Relaxed structures from a DFT study of these cases:
- WCl5 adsorbed on a full inhibitor layer of bis(dimethylamino)dimethylsilane (bound by SiMe2(NMe2)2 + H* → SiC4H12N* + C2H7N; 1.8 per nm²) on amorphous Al2O3 with 7.2 OH per nm²
- the reaction O-[C4H12NSi]* + WCl5 → O-WCl4* + [C4H12NSi]Cl at a full inhibitor layer of bis(dimethylamino)dimethylsilane (bound by SiMe2(NMe2)2 + H* → SiC4H12N* + C2H7N; 1.8 per nm²) on amorphous Al2O3 with 7.2 OH per nm²
- the reaction O-H* + WCl5 → O-WCl4* + HCl at a full inhibitor layer of bis(dimethylamino)dimethylsilane (bound by SiMe2(NMe2)2 + H* → SiC4H12N* + C2H7N; 1.8 per nm²) on amorphous Al2O3 with 7.2 OH per nm²
- WCl5 adsorbed on a full inhibitor layer of bis(dimethylamino)dimethylsilane (bound by SiMe2(NMe2)2 + H* → SiC4H12N* + C2H7N; 1.8 per nm²), less one molecule per cell, on amorphous Al2O3 with 7.2 OH per nm²
- the reaction O-H* + WCl5 → O-WCl4* + HCl at a full inhibitor layer of bis(dimethylamino)dimethylsilane (bound by SiMe2(NMe2)2 + H* → SiC4H12N* + C2H7N; 1.8 per nm²), less one molecule per cell, on amorphous Al2O3 with 7.2 OH per nm²
- the reaction O-[C4H12NSi]* + WCl5 → O-WCl4* + [C4H12NSi]Cl at a full inhibitor layer of bis(dimethylamino)dimethylsilane (bound by SiMe2(NMe2)2 + H* → SiC4H12N* + C2H7N; 1.8 per nm²), less one molecule per cell, on amorphous Al2O3 with 7.2 OH per nm²

They can include metastable forms and reference structures, such as a clean host or a free molecule. Learned potentials proposed many of the starting structures, and made any amorphous part.

A slab (Al36C4Cl5H25NO61SiW, net moment 1 μB), relaxed in r2SCAN+rVV10 with the first 52 atoms held:
134
Lattice="10.3634 0 0 -0.0736 10.699 0 0 0 27.5" pbc="T T F"
H 0.559 4.656 6
H 9.607 0.713 6.199
H 5.632 10.403 6.731
O 0.467 5.129 6.829
O 9.748 10.666 6.761
H 9.216 6.821 7.071
O 5.081 10.394 7.52
H 5.85 3.325 7.611
H 1.074 0.032 7.696
O 8.667 6.339 7.703
O 9.895 2.857 7.856
O 7.309 9.059 7.923
O 7.394 1.112 8.008
O 5.21 2.731 8.013
O 2.407 3.369 8.13
Al 9.449 4.684 8.081
Al 1.776 5.05 8.104
O 2.843 6.349 8.106
Al 8.641 10.293 8.097
O 1.708 0.529 8.281
Al 1.059 2.227 8.485
Al 5.694 1.061 8.626
O 7.882 4.029 8.639
O 9.609 8.793 8.656
Al 8.473 2.212 8.85
Al 5.698 9.097 8.78
Al 8.071 7.672 8.858
O 3.776 9.044 9.201
Al 3.864 3.176 9.336
O 0.419 4.942 9.326
O 9.387 0.712 9.424
Al 3.141 7.388 9.432
O 4.031 1.361 9.509
O 6.329 7.542 9.528
Al 2.936 10.63 9.5
O 5.972 10.427 9.972
Al 6.879 4.149 10.114
O 0.801 2.328 10.245
O 5.134 4.168 10.174
Al 10.305 8.272 10.16
O 1.593 7.613 10.329
O 9.011 7.104 10.36
O 7.605 2.534 10.503
O 2.728 4.054 10.619
Al 0.226 0.58 10.739
O 4.096 6.629 10.674
Al 0.954 4.024 10.781
O 1.936 10.629 10.955
O 7.274 5.504 11.122
Al 5.875 6.843 11.183
O 9.971 9.604 11.252
Al 4.009 4.947 11.604
Al 5.889 10.119 11.641
Al 8.89 5.933 11.706
O 10.066 4.55 11.962
Al 8.01 1.798 12.082
Al 1.986 7.28 12.081
O 9.741 1.321 12.209
O 6.359 8.438 12.187
O 4.384 10.549 12.484
O 6.922 0.514 12.567
O 2.466 5.649 12.562
O 5.235 5.964 12.614
O 0.271 7.439 12.677
Al 2.55 10.382 12.704
O 4.493 3.591 12.796
Al 10.086 9.143 12.902
O 2.742 8.524 13.068
O 7.603 3.071 13.201
O 2.275 1.448 13.295
O 8.622 5.941 13.51
O 0.884 10.23 13.537
Al 0.38 1.216 13.72
Al 3.495 2.548 13.773
Al 6.003 3.322 13.809
Al 9.707 4.365 13.825
Al 7.056 8.503 13.861
O 8.804 8.64 13.966
Al 5.281 0.191 14.069
Al 2.259 5.422 14.299
Al 5.138 6.145 14.317
O 0.189 2.875 14.414
O 5.03 1.893 14.49
Al 9.948 7.052 14.46
O 0.556 5.516 14.558
H 1.613 3.352 14.801
O 2.57 3.723 14.78
O 6.489 7.145 14.801
O 6.567 9.967 14.782
O 6.027 4.714 14.919
O 3.505 6.564 14.863
O 3.783 10.02 14.894
O 9.415 0.818 14.955
Al 2.846 8.357 14.964
Al 7.634 5.642 15.117
O 0.988 8.029 15.189
O 8.63 4.168 15.314
Al 9.1 2.497 15.66
Al 8.001 10.617 15.659
O 8.854 6.763 15.932
H 3.717 10.419 15.863
O 7.561 1.591 16.214
H 0.94 8.057 16.156
H 2.228 1.649 16.404
H 8.575 7.594 16.373
H 1.532 0.022 16.539
O 2.916 8.382 16.74
O 8.388 9.391 16.818
H 6.974 1.905 16.91
C 2.148 0.766 17.052
H 0.334 3.335 17.14
H 4.464 2.096 17.228
N 3.486 0.23 17.316
O 9.95 2.736 17.289
H 5.865 9.028 17.65
H 8.609 9.634 17.72
C 4.351 1.248 17.913
H 1.631 1.073 17.965
Si 3.419 9.268 17.983
H 5.337 0.83 18.12
Cl 7.265 4.009 18.222
C 5.165 8.874 18.477
Cl 10.217 5.327 18.662
H 5.225 7.817 18.753
H 3.944 1.634 18.856
H 1.215 9.397 19.108
W 9.283 3.279 19.213
Cl 8.367 1.128 19.262
H 5.513 9.454 19.334
C 2.235 9.145 19.411
H 2.216 8.128 19.808
Cl 0.908 2.462 20.037
H 2.51 9.816 20.228
Cl 8.621 3.92 21.266

A slab (Al36C4Cl5H25NO61SiW, net moment 1 μB), relaxed in r2SCAN+rVV10 with the first 52 atoms held:
134
Lattice="10.3634 0 0 -0.0736 10.699 0 0 0 27.5" pbc="T T F"
H 0.559 4.656 6
H 9.607 0.713 6.199
H 5.632 10.403 6.731
O 0.467 5.129 6.829
O 9.748 10.666 6.761
H 9.216 6.821 7.071
O 5.081 10.394 7.52
H 5.85 3.325 7.611
H 1.074 0.032 7.696
O 8.667 6.339 7.703
O 9.895 2.857 7.856
O 7.309 9.059 7.923
O 7.394 1.112 8.008
O 5.21 2.731 8.013
O 2.407 3.369 8.13
Al 9.449 4.684 8.081
Al 1.776 5.05 8.104
O 2.843 6.349 8.106
Al 8.641 10.293 8.097
O 1.708 0.529 8.281
Al 1.059 2.227 8.485
Al 5.694 1.061 8.626
O 7.882 4.029 8.639
O 9.609 8.793 8.656
Al 8.473 2.212 8.85
Al 5.698 9.097 8.78
Al 8.071 7.672 8.858
O 3.776 9.044 9.201
Al 3.864 3.176 9.336
O 0.419 4.942 9.326
O 9.387 0.712 9.424
Al 3.141 7.388 9.432
O 4.031 1.361 9.509
O 6.329 7.542 9.528
Al 2.936 10.63 9.5
O 5.972 10.427 9.972
Al 6.879 4.149 10.114
O 0.801 2.328 10.245
O 5.134 4.168 10.174
Al 10.305 8.272 10.16
O 1.593 7.613 10.329
O 9.011 7.104 10.36
O 7.605 2.534 10.503
O 2.728 4.054 10.619
Al 0.226 0.58 10.739
O 4.096 6.629 10.674
Al 0.954 4.024 10.781
O 1.936 10.629 10.955
O 7.274 5.504 11.122
Al 5.875 6.843 11.183
O 9.971 9.604 11.252
Al 4.009 4.947 11.604
Al 5.902 10.119 11.643
Al 8.887 5.939 11.702
O 10.055 4.547 11.958
Al 8.021 1.801 12.078
Al 1.981 7.269 12.087
O 9.758 1.338 12.216
O 6.367 8.433 12.184
O 4.397 10.535 12.488
O 6.953 0.506 12.556
O 2.463 5.644 12.565
O 5.235 5.962 12.616
O 0.256 7.433 12.674
Al 2.559 10.375 12.703
O 4.5 3.571 12.778
Al 10.079 9.135 12.899
O 2.734 8.522 13.068
O 7.614 3.075 13.199
O 2.289 1.43 13.308
O 8.611 5.944 13.508
O 0.878 10.217 13.539
Al 0.411 1.201 13.707
Al 3.474 2.583 13.812
Al 5.997 3.313 13.79
Al 9.692 4.385 13.802
Al 7.048 8.498 13.861
O 8.798 8.656 13.979
Al 5.263 0.189 14.079
Al 2.265 5.372 14.313
Al 5.126 6.133 14.319
O 0.279 2.903 14.398
O 5.034 1.891 14.492
O 0.547 5.515 14.542
Al 9.953 7.05 14.465
H 1.281 3.265 14.665
O 2.565 3.721 14.783
O 6.482 7.14 14.803
O 6.568 9.972 14.777
O 9.42 0.887 14.94
O 6.038 4.704 14.91
O 3.497 6.563 14.861
O 3.78 10.005 14.899
Al 2.841 8.338 14.965
Al 7.627 5.636 15.108
O 0.978 8.035 15.189
O 8.648 4.152 15.299
Al 8.024 10.61 15.62
Al 9.069 2.503 15.728
O 8.849 6.747 15.931
H 3.709 10.406 15.864
H 0.925 8.082 16.155
O 7.57 1.56 16.254
H 2.231 1.658 16.416
H 8.575 7.579 16.372
H 1.534 0.026 16.528
O 2.9 8.381 16.745
O 8.456 9.404 16.785
H 6.954 1.839 16.939
C 2.145 0.767 17.052
H 4.467 2.089 17.222
H 0.403 3.269 17.156
N 3.481 0.228 17.322
O 9.975 2.731 17.304
H 5.858 9.029 17.624
H 8.619 9.66 17.695
C 4.346 1.249 17.915
H 1.62 1.06 17.966
Si 3.416 9.266 17.983
H 5.327 0.826 18.136
Cl 7.292 4.006 18.219
C 5.169 8.87 18.458
Cl 10.228 5.342 18.664
H 5.231 7.813 18.728
H 3.934 1.646 18.851
H 1.227 9.409 19.131
W 9.307 3.304 19.234
Cl 8.396 1.152 19.309
H 5.526 9.446 19.316
C 2.246 9.139 19.422
H 2.216 8.116 19.805
Cl 0.937 2.491 20.049
H 2.536 9.795 20.247
Cl 8.644 3.968 21.278

A slab (Al36C4Cl5H25NO61SiW, net moment 1 μB), relaxed in r2SCAN+rVV10 with the first 52 atoms held:
134
Lattice="10.3634 0 0 -0.0736 10.699 0 0 0 27.5" pbc="T T F"
H 0.559 4.656 6
H 9.607 0.713 6.199
H 5.632 10.403 6.731
O 0.467 5.129 6.829
O 9.748 10.666 6.761
H 9.216 6.821 7.071
O 5.081 10.394 7.52
H 5.85 3.325 7.611
H 1.074 0.032 7.696
O 8.667 6.339 7.703
O 9.895 2.857 7.856
O 7.309 9.059 7.923
O 7.394 1.112 8.008
O 5.21 2.731 8.013
O 2.407 3.369 8.13
Al 9.449 4.684 8.081
Al 1.776 5.05 8.104
O 2.843 6.349 8.106
Al 8.641 10.293 8.097
O 1.708 0.529 8.281
Al 1.059 2.227 8.485
Al 5.694 1.061 8.626
O 7.882 4.029 8.639
O 9.609 8.793 8.656
Al 8.473 2.212 8.85
Al 5.698 9.097 8.78
Al 8.071 7.672 8.858
O 3.776 9.044 9.201
Al 3.864 3.176 9.336
O 0.419 4.942 9.326
O 9.387 0.712 9.424
Al 3.141 7.388 9.432
O 4.031 1.361 9.509
O 6.329 7.542 9.528
Al 2.936 10.63 9.5
O 5.972 10.427 9.972
Al 6.879 4.149 10.114
O 0.801 2.328 10.245
O 5.134 4.168 10.174
Al 10.305 8.272 10.16
O 1.593 7.613 10.329
O 9.011 7.104 10.36
O 7.605 2.534 10.503
O 2.728 4.054 10.619
Al 0.226 0.58 10.739
O 4.096 6.629 10.674
Al 0.954 4.024 10.781
O 1.936 10.629 10.955
O 7.274 5.504 11.122
Al 5.875 6.843 11.183
O 9.971 9.604 11.252
Al 4.009 4.947 11.604
Al 5.891 10.117 11.641
Al 8.89 5.934 11.709
O 10.069 4.554 11.963
Al 8.009 1.8 12.083
Al 1.986 7.279 12.083
O 9.738 1.318 12.208
O 6.365 8.437 12.186
O 4.385 10.544 12.485
O 6.918 0.517 12.567
O 2.469 5.649 12.565
O 5.235 5.966 12.614
O 0.272 7.443 12.677
Al 2.55 10.381 12.699
O 4.492 3.592 12.8
Al 10.086 9.146 12.902
O 2.744 8.525 13.07
O 7.603 3.072 13.202
O 2.28 1.446 13.296
O 8.625 5.945 13.514
O 0.887 10.232 13.533
Al 0.383 1.219 13.714
Al 3.494 2.55 13.777
Al 6.005 3.319 13.813
Al 9.721 4.373 13.829
Al 7.06 8.5 13.862
O 8.808 8.644 13.971
Al 5.287 0.193 14.065
Al 2.265 5.419 14.303
Al 5.143 6.143 14.317
O 0.192 2.876 14.4
O 5.026 1.891 14.491
Al 9.952 7.058 14.46
O 0.564 5.527 14.556
H 1.624 3.358 14.842
O 2.578 3.723 14.793
O 6.492 7.145 14.806
O 6.572 9.966 14.778
O 6.033 4.713 14.917
O 3.51 6.563 14.863
O 3.801 10.007 14.902
O 9.434 0.816 14.964
Al 2.85 8.352 14.964
Al 7.638 5.639 15.127
O 0.99 8.041 15.188
O 8.649 4.176 15.321
Al 9.113 2.505 15.653
Al 7.999 10.633 15.653
O 8.856 6.772 15.935
H 3.768 10.384 15.871
O 7.534 1.609 16.159
H 0.936 8.081 16.154
H 8.574 7.603 16.371
H 1.624 0.03 16.64
H 2.343 1.657 16.553
O 2.915 8.376 16.742
O 8.404 9.43 16.831
H 6.956 1.938 16.855
C 2.267 0.745 17.163
H 4.596 2.035 17.303
O 9.887 2.6 17.31
N 3.599 0.18 17.371
H 0.282 2.033 17.493
H 5.923 8.869 17.503
H 8.467 9.652 17.762
C 4.497 1.17 17.968
Si 3.516 9.197 17.986
H 5.483 0.732 18.128
H 1.794 1.014 18.118
Cl 7.209 4.147 18.092
C 5.271 8.732 18.371
Cl 10.24 5.333 18.481
H 5.307 7.672 18.639
H 4.13 1.535 18.936
W 9.213 3.418 19.132
H 1.377 9.321 19.234
H 5.692 9.291 19.211
Cl 8.207 1.32 19.421
C 2.411 9.058 19.473
H 2.406 8.033 19.85
Cl 0.826 2.601 20.04
H 2.739 9.707 20.289
Cl 8.477 4.143 21.148

A slab (Al36C4H25NO61Si), relaxed in r2SCAN+rVV10 with the first 52 atoms held:
128
Lattice="10.3634 0 0 -0.0736 10.699 0 0 0 27.5" pbc="T T F"
H 0.559 4.656 6
H 9.607 0.713 6.199
H 5.632 10.403 6.731
O 0.467 5.129 6.829
O 9.748 10.666 6.761
H 9.216 6.821 7.071
O 5.081 10.394 7.52
H 5.85 3.325 7.611
H 1.074 0.032 7.696
O 8.667 6.339 7.703
O 9.895 2.857 7.856
O 7.309 9.059 7.923
O 7.394 1.112 8.008
O 5.21 2.731 8.013
O 2.407 3.369 8.13
Al 9.449 4.684 8.081
Al 1.776 5.05 8.104
O 2.843 6.349 8.106
Al 8.641 10.293 8.097
O 1.708 0.529 8.281
Al 1.059 2.227 8.485
Al 5.694 1.061 8.626
O 7.882 4.029 8.639
O 9.609 8.793 8.656
Al 8.473 2.212 8.85
Al 5.698 9.097 8.78
Al 8.071 7.672 8.858
O 3.776 9.044 9.201
Al 3.864 3.176 9.336
O 0.419 4.942 9.326
O 9.387 0.712 9.424
Al 3.141 7.388 9.432
O 4.031 1.361 9.509
O 6.329 7.542 9.528
Al 2.936 10.63 9.5
O 5.972 10.427 9.972
Al 6.879 4.149 10.114
O 0.801 2.328 10.245
O 5.134 4.168 10.174
Al 10.305 8.272 10.16
O 1.593 7.613 10.329
O 9.011 7.104 10.36
O 7.605 2.534 10.503
O 2.728 4.054 10.619
Al 0.226 0.58 10.739
O 4.096 6.629 10.674
Al 0.954 4.024 10.781
O 1.936 10.629 10.955
O 7.274 5.504 11.122
Al 5.875 6.843 11.183
O 9.971 9.604 11.252
Al 4.009 4.947 11.604
Al 5.887 10.125 11.642
Al 8.893 5.928 11.702
O 10.067 4.553 11.958
Al 8.009 1.814 12.09
Al 1.99 7.279 12.082
O 9.731 1.313 12.206
O 6.362 8.447 12.19
O 4.382 10.544 12.489
O 6.892 0.543 12.581
O 2.474 5.652 12.566
O 5.238 5.968 12.618
O 0.275 7.437 12.671
Al 2.547 10.389 12.695
O 4.494 3.595 12.807
Al 10.091 9.142 12.901
O 2.745 8.529 13.07
O 7.606 3.112 13.182
O 2.292 1.44 13.302
O 8.623 5.93 13.511
O 0.886 10.233 13.53
Al 0.376 1.221 13.72
Al 3.496 2.553 13.789
Al 6.01 3.328 13.811
Al 9.701 4.346 13.83
Al 7.062 8.508 13.864
O 8.81 8.619 13.954
Al 5.308 0.206 14.054
Al 2.257 5.413 14.301
Al 5.14 6.148 14.32
O 0.213 2.885 14.367
Al 9.951 7.048 14.447
O 5.038 1.899 14.502
O 0.553 5.52 14.553
H 1.609 3.349 14.823
O 2.573 3.722 14.796
O 6.497 7.146 14.804
O 6.586 9.974 14.786
O 6.034 4.717 14.932
O 3.505 6.565 14.871
O 3.826 9.999 14.913
O 9.433 0.829 14.959
Al 2.842 8.359 14.955
Al 7.651 5.631 15.096
O 0.984 8.037 15.174
O 8.648 4.164 15.356
Al 8.004 10.667 15.654
Al 9.23 2.511 15.768
O 8.857 6.764 15.943
H 3.802 10.362 15.872
H 0.938 8.083 16.139
O 7.576 1.619 16.222
H 8.551 7.609 16.332
H 2.527 1.76 16.698
O 2.874 8.396 16.742
H 1.674 0.217 16.825
O 8.343 9.443 16.843
H 6.92 1.896 16.861
C 2.411 0.86 17.311
O 10.106 2.458 17.261
N 3.696 0.164 17.443
H 4.817 1.935 17.391
H 5.931 8.755 17.571
H 8.943 9.664 17.557
H 10.33 3.29 17.676
C 4.702 1.044 18.022
Si 3.513 9.175 17.991
H 5.66 0.527 18.093
H 1.997 1.178 18.273
C 5.229 8.584 18.392
H 5.187 7.505 18.565
H 4.426 1.392 19.028
H 1.382 9.383 19.242
H 5.647 9.042 19.292
C 2.396 9.054 19.478
H 2.334 8.023 19.834
H 2.759 9.668 20.307

A slab (Al36C4Cl5H25NO61SiW, net moment 1 μB), relaxed in r2SCAN+rVV10 with the first 52 atoms held:
134
Lattice="10.3634 0 0 -0.0736 10.699 0 0 0 27.5" pbc="T T F"
H 0.559 4.656 6
H 9.607 0.713 6.199
H 5.632 10.403 6.731
O 0.467 5.129 6.829
O 9.748 10.666 6.761
H 9.216 6.821 7.071
O 5.081 10.394 7.52
H 5.85 3.325 7.611
H 1.074 0.032 7.696
O 8.667 6.339 7.703
O 9.895 2.857 7.856
O 7.309 9.059 7.923
O 7.394 1.112 8.008
O 5.21 2.731 8.013
O 2.407 3.369 8.13
Al 9.449 4.684 8.081
Al 1.776 5.05 8.104
O 2.843 6.349 8.106
Al 8.641 10.293 8.097
O 1.708 0.529 8.281
Al 1.059 2.227 8.485
Al 5.694 1.061 8.626
O 7.882 4.029 8.639
O 9.609 8.793 8.656
Al 8.473 2.212 8.85
Al 5.698 9.097 8.78
Al 8.071 7.672 8.858
O 3.776 9.044 9.201
Al 3.864 3.176 9.336
O 0.419 4.942 9.326
O 9.387 0.712 9.424
Al 3.141 7.388 9.432
O 4.031 1.361 9.509
O 6.329 7.542 9.528
Al 2.936 10.63 9.5
O 5.972 10.427 9.972
Al 6.879 4.149 10.114
O 0.801 2.328 10.245
O 5.134 4.168 10.174
Al 10.305 8.272 10.16
O 1.593 7.613 10.329
O 9.011 7.104 10.36
O 7.605 2.534 10.503
O 2.728 4.054 10.619
Al 0.226 0.58 10.739
O 4.096 6.629 10.674
Al 0.954 4.024 10.781
O 1.936 10.629 10.955
O 7.274 5.504 11.122
Al 5.875 6.843 11.183
O 9.971 9.604 11.252
Al 4.009 4.947 11.604
Al 5.89 10.119 11.642
Al 8.892 5.935 11.705
O 10.068 4.556 11.96
Al 8.013 1.794 12.081
Al 1.986 7.277 12.085
O 9.742 1.317 12.201
O 6.359 8.437 12.184
O 4.387 10.547 12.488
O 6.932 0.506 12.564
O 2.47 5.65 12.574
O 5.237 5.963 12.614
O 0.269 7.441 12.678
Al 2.551 10.379 12.7
O 4.499 3.587 12.793
Al 10.084 9.145 12.902
O 2.746 8.526 13.066
O 7.611 3.051 13.224
O 2.276 1.446 13.288
O 8.624 5.943 13.51
O 0.888 10.228 13.532
Al 0.387 1.215 13.704
Al 3.496 2.545 13.768
Al 6.004 3.319 13.813
Al 9.719 4.381 13.826
Al 7.057 8.504 13.856
O 8.804 8.644 13.972
Al 5.273 0.186 14.078
Al 2.264 5.424 14.319
Al 5.139 6.145 14.317
O 0.164 2.872 14.38
O 5.03 1.891 14.49
Al 9.954 7.059 14.466
O 0.559 5.524 14.559
O 2.583 3.72 14.773
O 6.492 7.147 14.798
O 6.566 9.963 14.783
O 9.415 0.803 14.934
H 1.645 3.357 14.864
O 6.033 4.714 14.918
O 3.512 6.574 14.862
O 3.781 10.026 14.905
Al 2.846 8.365 14.962
Al 7.636 5.648 15.11
O 0.989 8.036 15.189
O 8.634 4.18 15.333
Al 9.093 2.492 15.58
Al 8.002 10.612 15.652
O 8.853 6.767 15.934
H 3.729 10.419 15.887
O 7.567 1.587 16.202
H 0.958 8.05 16.158
H 8.575 7.595 16.377
H 1.57 0.107 16.627
H 2.307 1.728 16.595
O 2.903 8.387 16.734
O 8.389 9.413 16.838
H 6.975 1.923 16.884
C 2.224 0.797 17.169
O 9.924 2.65 17.242
N 3.556 0.205 17.348
H 4.571 2.054 17.296
H 5.89 8.905 17.583
H 8.575 9.637 17.751
C 4.473 1.177 17.946
Cl 2.937 5.144 17.877
Si 3.461 9.226 17.984
H 5.456 0.725 18.088
H 1.752 1.046 18.125
C 5.203 8.759 18.422
Cl 7.203 3.71 18.522
H 2.31 4.383 18.719
H 5.218 7.693 18.671
W 9.456 3.151 18.839
H 4.121 1.53 18.923
Cl 9.779 5.403 19.129
H 1.288 9.35 19.164
H 5.595 9.3 19.287
C 2.315 9.098 19.44
H 2.31 8.076 19.826
Cl 8.68 1.261 19.914
Cl 1.065 2.872 20.055
H 2.612 9.763 20.255

A slab (Al36C4Cl4H24NO61SiW, net moment 1 μB), relaxed in r2SCAN+rVV10 with the first 52 atoms held:
132
Lattice="10.3634 0 0 -0.0736 10.699 0 0 0 27.5" pbc="T T F"
H 0.559 4.656 6
H 9.607 0.713 6.199
H 5.632 10.403 6.731
O 0.467 5.129 6.829
O 9.748 10.666 6.761
H 9.216 6.821 7.071
O 5.081 10.394 7.52
H 5.85 3.325 7.611
H 1.074 0.032 7.696
O 8.667 6.339 7.703
O 9.895 2.857 7.856
O 7.309 9.059 7.923
O 7.394 1.112 8.008
O 5.21 2.731 8.013
O 2.407 3.369 8.13
Al 9.449 4.684 8.081
Al 1.776 5.05 8.104
O 2.843 6.349 8.106
Al 8.641 10.293 8.097
O 1.708 0.529 8.281
Al 1.059 2.227 8.485
Al 5.694 1.061 8.626
O 7.882 4.029 8.639
O 9.609 8.793 8.656
Al 8.473 2.212 8.85
Al 5.698 9.097 8.78
Al 8.071 7.672 8.858
O 3.776 9.044 9.201
Al 3.864 3.176 9.336
O 0.419 4.942 9.326
O 9.387 0.712 9.424
Al 3.141 7.388 9.432
O 4.031 1.361 9.509
O 6.329 7.542 9.528
Al 2.936 10.63 9.5
O 5.972 10.427 9.972
Al 6.879 4.149 10.114
O 0.801 2.328 10.245
O 5.134 4.168 10.174
Al 10.305 8.272 10.16
O 1.593 7.613 10.329
O 9.011 7.104 10.36
O 7.605 2.534 10.503
O 2.728 4.054 10.619
Al 0.226 0.58 10.739
O 4.096 6.629 10.674
Al 0.954 4.024 10.781
O 1.936 10.629 10.955
O 7.274 5.504 11.122
Al 5.875 6.843 11.183
O 9.971 9.604 11.252
Al 4.009 4.947 11.604
Al 5.896 10.123 11.645
Al 8.891 5.936 11.706
O 10.069 4.557 11.963
Al 8.019 1.794 12.078
Al 1.981 7.279 12.084
O 9.749 1.326 12.198
O 6.354 8.432 12.182
O 4.389 10.545 12.497
O 6.96 0.494 12.552
O 2.467 5.649 12.567
O 5.235 5.961 12.615
O 0.264 7.441 12.679
Al 2.549 10.376 12.703
O 4.493 3.589 12.803
Al 10.077 9.146 12.903
O 2.74 8.522 13.072
O 7.608 3.051 13.221
O 2.275 1.447 13.294
O 8.623 5.941 13.513
O 0.884 10.228 13.53
Al 0.387 1.215 13.702
Al 3.49 2.548 13.775
Al 6.002 3.309 13.816
Al 9.72 4.38 13.828
Al 7.047 8.5 13.853
O 8.795 8.646 13.972
Al 5.235 0.17 14.103
Al 2.262 5.424 14.305
Al 5.135 6.14 14.318
O 0.17 2.872 14.386
O 5.02 1.884 14.495
Al 9.947 7.059 14.467
O 0.56 5.527 14.561
O 2.579 3.725 14.794
O 6.489 7.141 14.8
O 6.543 9.955 14.777
O 9.405 0.801 14.919
H 1.636 3.36 14.865
O 6.03 4.708 14.922
O 3.505 6.568 14.869
O 3.748 10.023 14.921
Al 2.833 8.363 14.974
Al 7.634 5.643 15.114
O 0.974 8.046 15.189
O 8.637 4.176 15.332
Al 9.085 2.485 15.573
Al 7.99 10.609 15.631
O 8.852 6.762 15.94
H 3.688 10.437 15.923
O 7.538 1.589 16.16
H 0.921 8.087 16.156
H 8.572 7.593 16.377
H 2.246 1.689 16.547
H 1.514 0.077 16.697
H 6.931 1.909 16.836
O 2.883 8.371 16.756
O 8.397 9.416 16.817
C 2.192 0.791 17.174
H 4.534 2.06 17.235
O 9.904 2.571 17.246
N 3.531 0.205 17.32
H 5.872 8.928 17.522
H 8.47 9.647 17.745
C 4.46 1.185 17.89
H 5.45 0.741 18.006
Si 3.457 9.232 17.984
H 1.767 1.088 18.137
C 5.215 8.793 18.387
Cl 7.192 3.852 18.466
H 5.257 7.734 18.659
W 9.328 2.972 18.838
H 4.133 1.534 18.877
Cl 9.967 5.141 19.241
H 1.309 9.38 19.212
H 5.627 9.361 19.224
Cl 8.197 1.049 19.536
C 2.345 9.146 19.468
H 2.357 8.143 19.901
H 2.657 9.845 20.248
Cl 0.621 2.336 20.304

A slab (Al36C4H25NO61Si), relaxed in r2SCAN+rVV10 with the first 52 atoms held:
128
Lattice="10.3634 0 0 -0.0736 10.699 0 0 0 27.5" pbc="T T F"
H 0.559 4.656 6
H 9.607 0.713 6.199
H 5.632 10.403 6.731
O 0.467 5.129 6.829
O 9.748 10.666 6.761
H 9.216 6.821 7.071
O 5.081 10.394 7.52
H 5.85 3.325 7.611
H 1.074 0.032 7.696
O 8.667 6.339 7.703
O 9.895 2.857 7.856
O 7.309 9.059 7.923
O 7.394 1.112 8.008
O 5.21 2.731 8.013
O 2.407 3.369 8.13
Al 9.449 4.684 8.081
Al 1.776 5.05 8.104
O 2.843 6.349 8.106
Al 8.641 10.293 8.097
O 1.708 0.529 8.281
Al 1.059 2.227 8.485
Al 5.694 1.061 8.626
O 7.882 4.029 8.639
O 9.609 8.793 8.656
Al 8.473 2.212 8.85
Al 5.698 9.097 8.78
Al 8.071 7.672 8.858
O 3.776 9.044 9.201
Al 3.864 3.176 9.336
O 0.419 4.942 9.326
O 9.387 0.712 9.424
Al 3.141 7.388 9.432
O 4.031 1.361 9.509
O 6.329 7.542 9.528
Al 2.936 10.63 9.5
O 5.972 10.427 9.972
Al 6.879 4.149 10.114
O 0.801 2.328 10.245
O 5.134 4.168 10.174
Al 10.305 8.272 10.16
O 1.593 7.613 10.329
O 9.011 7.104 10.36
O 7.605 2.534 10.503
O 2.728 4.054 10.619
Al 0.226 0.58 10.739
O 4.096 6.629 10.674
Al 0.954 4.024 10.781
O 1.936 10.629 10.955
O 7.274 5.504 11.122
Al 5.875 6.843 11.183
O 9.971 9.604 11.252
Al 4.009 4.947 11.604
Al 5.907 10.132 11.65
Al 8.889 5.932 11.695
O 10.05 4.542 11.953
Al 8.032 1.813 12.078
Al 1.983 7.267 12.086
O 9.765 1.339 12.212
O 6.359 8.438 12.186
O 6.973 0.515 12.543
O 4.397 10.524 12.514
O 2.463 5.643 12.563
O 5.234 5.96 12.617
O 0.256 7.428 12.669
Al 2.549 10.375 12.706
O 4.513 3.56 12.772
Al 10.07 9.13 12.895
O 2.731 8.519 13.077
O 7.635 3.105 13.191
O 2.293 1.421 13.323
O 8.604 5.925 13.505
O 0.87 10.209 13.541
Al 0.399 1.192 13.71
Al 3.474 2.59 13.817
Al 6.009 3.307 13.789
Al 9.662 4.355 13.803
Al 7.039 8.506 13.861
O 8.79 8.625 13.961
Al 5.22 0.185 14.112
Al 2.256 5.359 14.309
Al 5.122 6.129 14.32
O 0.283 2.9 14.365
Al 9.943 7.032 14.443
O 5.037 1.892 14.503
O 0.534 5.503 14.531
H 1.237 3.247 14.67
O 2.598 3.733 14.789
O 6.481 7.139 14.8
O 6.548 9.986 14.773
O 9.403 0.888 14.933
O 6.041 4.701 14.914
O 3.489 6.563 14.861
O 3.72 10.024 14.931
Al 2.827 8.322 14.968
Al 7.633 5.623 15.087
O 0.965 8.019 15.191
O 8.655 4.143 15.344
Al 7.987 10.664 15.627
Al 9.182 2.509 15.829
O 8.842 6.748 15.938
H 3.561 10.419 15.866
H 0.895 8.023 16.154
O 7.607 1.599 16.326
H 8.517 7.597 16.306
O 2.935 8.357 16.758
O 8.288 9.425 16.805
H 5.386 1.083 17.077
H 7.133 1.786 17.136
H 3.378 2.26 17.067
O 10.11 2.487 17.285
H 0.489 10.217 17.308
H 1.846 1.462 17.437
N 3.551 0.203 17.462
H 8.936 9.597 17.491
H 5.414 10.054 17.462
H 0.161 3.302 17.569
C 4.985 0.292 17.715
C 2.904 1.495 17.691
Si 2.714 9.386 17.968
C 0.9 9.759 18.213
H 0.364 8.826 18.421
H 2.995 1.819 18.739
H 5.213 0.537 18.762
H 0.712 10.447 19.04
H 4.54 8.501 19.388
C 3.487 8.75 19.537
H 2.98 7.84 19.867
H 3.422 9.48 20.347
